Relaxed crystal structures

SrMgAg (Pnma), relaxed in PBE:
{"group": "Pnma", "cell": {"a": 7.927, "b": 4.695, "c": 9.124}, "sites": [["Sr", "4c", 0.0314, 0.25, 0.1789], ["Mg", "4c", 0.1387, 0.25, 0.5595], ["Ag", "4c", 0.276, 0.25, 0.8779]]}

CaMgAg (Pnma), relaxed in PBE:
{"group": "Pnma", "cell": {"a": 7.531, "b": 4.531, "c": 8.882}, "sites": [["Ca", "4c", 0.034, 0.25, 0.1767], ["Mg", "4c", 0.1403, 0.25, 0.5594], ["Ag", "4c", 0.2662, 0.25, 0.872]]}

SrMgPd (Pnma), relaxed in PBE:
{"group": "Pnma", "cell": {"a": 7.714, "b": 4.485, "c": 8.8}, "sites": [["Sr", "4c", 0.029, 0.25, 0.1785], ["Mg", "4c", 0.1364, 0.25, 0.5606], ["Pd", "4c", 0.2799, 0.25, 0.8809]]}

BaMgAg (Pnma), relaxed in PBE:
{"group": "Pnma", "cell": {"a": 8.216, "b": 4.837, "c": 9.437}, "sites": [["Ba", "4c", 0.0321, 0.25, 0.1816], ["Mg", "4c", 0.1361, 0.25, 0.5572], ["Ag", "4c", 0.284, 0.25, 0.8866]]}

SrMgZn (Pnma), relaxed in PBE:
{"group": "Pnma", "cell": {"a": 7.914, "b": 4.704, "c": 9.065}, "sites": [["Sr", "4c", 0.0292, 0.25, 0.1778], ["Mg", "4c", 0.1388, 0.25, 0.5567], ["Zn", "4c", 0.2789, 0.25, 0.8754]]}

BaMgGa (Pnma), relaxed in PBE:
{"group": "Pnma", "cell": {"a": 8.441, "b": 5.026, "c": 8.546}, "sites": [["Ba", "4c", 0.0103, 0.25, 0.1814], ["Mg", "4c", 0.1509, 0.25, 0.5719], ["Ga", "4c", 0.3046, 0.25, 0.8937]]}

BaMgIn (Pnma), relaxed in PBE:
{"group": "Pnma", "cell": {"a": 8.707, "b": 5.312, "c": 8.776}, "sites": [["Ba", "4c", 0.0015, 0.25, 0.1957], ["Mg", "4c", 0.169, 0.25, 0.5801], ["In", "4c", 0.3057, 0.25, 0.9049]]}

BaMgZn (Pnma), relaxed in PBE:
{"group": "Pnma", "cell": {"a": 8.076, "b": 5.002, "c": 9.132}, "sites": [["Ba", "4c", 0.0359, 0.25, 0.1769], ["Mg", "4c", 0.1357, 0.25, 0.5565], ["Zn", "4c", 0.2872, 0.25, 0.8797]]}

LaMgNi (Pnma), relaxed in PBE:
{"group": "Pnma", "cell": {"a": 7.304, "b": 4.158, "c": 8.851}, "sites": [["La", "4c", 0.036, 0.25, 0.1818], ["Mg", "4c", 0.1353, 0.25, 0.554], ["Ni", "4c", 0.2547, 0.25, 0.8672]]}
